Sr2AgPdNi2Au6 (C2)

Sr2AgPdNi2Au6 was modelled from SrPdAu4 (P-6m2; itself a constructed crystal) by making a 1 + 1 superlattice of Pd and Ag (0001) planes, then replacing 25% of the Au by Ni in an ordered pattern.

How was it computed?
r2SCAN: meta-GGA DFT (VASP), gave the structure
PBEsol: plane-wave DFT (VASP), relaxed for itself
MACE-MPA-0: machine-learned potential, relaxed for itself

Computing times, on virtual CPUs of a shared Intel Xeon server
Method | k-points | One run
r2SCAN (VASP) | 6×6×3 | not given
r2SCAN (GPAW) | 6×6×3 | 24 min on 8 CPUs
PBEsol (VASP) | 6×6×3 | not given
MACE-MPA-0 | n/a | under 1 s on 1 CPU
One run is the wall time to compute the 12-atom cell from scratch, at fixed geometry with those k-points, plus any analysis of its bands, orbitals and charges, which differs between methods.

The properties listed below are for a state with no moment on Ni. The density of states is a broadened average over interpolated bands, and can be 20% or more from the value at the Fermi level itself.

What does the calculation predict?
Property | r2SCAN | PBEsol | MACE-MPA-0
Formation energy (eV/atom) | −0.384 | −0.354 | −0.354
Volume per atom (Å³) | 19.53 | 18.97 | 20.21
Bulk modulus (GPa) | n/a | n/a | 84
Density of states within 0.4 eV of E_F (states/eV per atom) | 0.43 | 0.47 | n/a

It has no band gap in r2SCAN.

What is known of its stability?
At 0 K, MACE-MPA-0 finds no imaginary vibration in a supercell of 48 atoms.

Where are the atoms?
The crystal is monoclinic (C2). Its primitive cell in extended XYZ format, in Å:
12
Lattice="5.3471 0 0.0007 -2.6736 4.8759 -0.0003 0.0012 0 8.9904" pbc="T T T"
Sr 0 0.012 0
Sr 0.001 0.024 4.495
Ag 0 3.168 0
Pd 0.001 3.16 4.495
Au 2.674 1.737 0
Au 2.674 1.768 4.496
Au 0.03 4.853 2.266
Au -0.029 4.853 6.724
Au 1.283 2.411 6.737
Au -1.281 2.411 2.253
Ni 1.372 2.429 2.27
Ni 3.977 2.429 6.721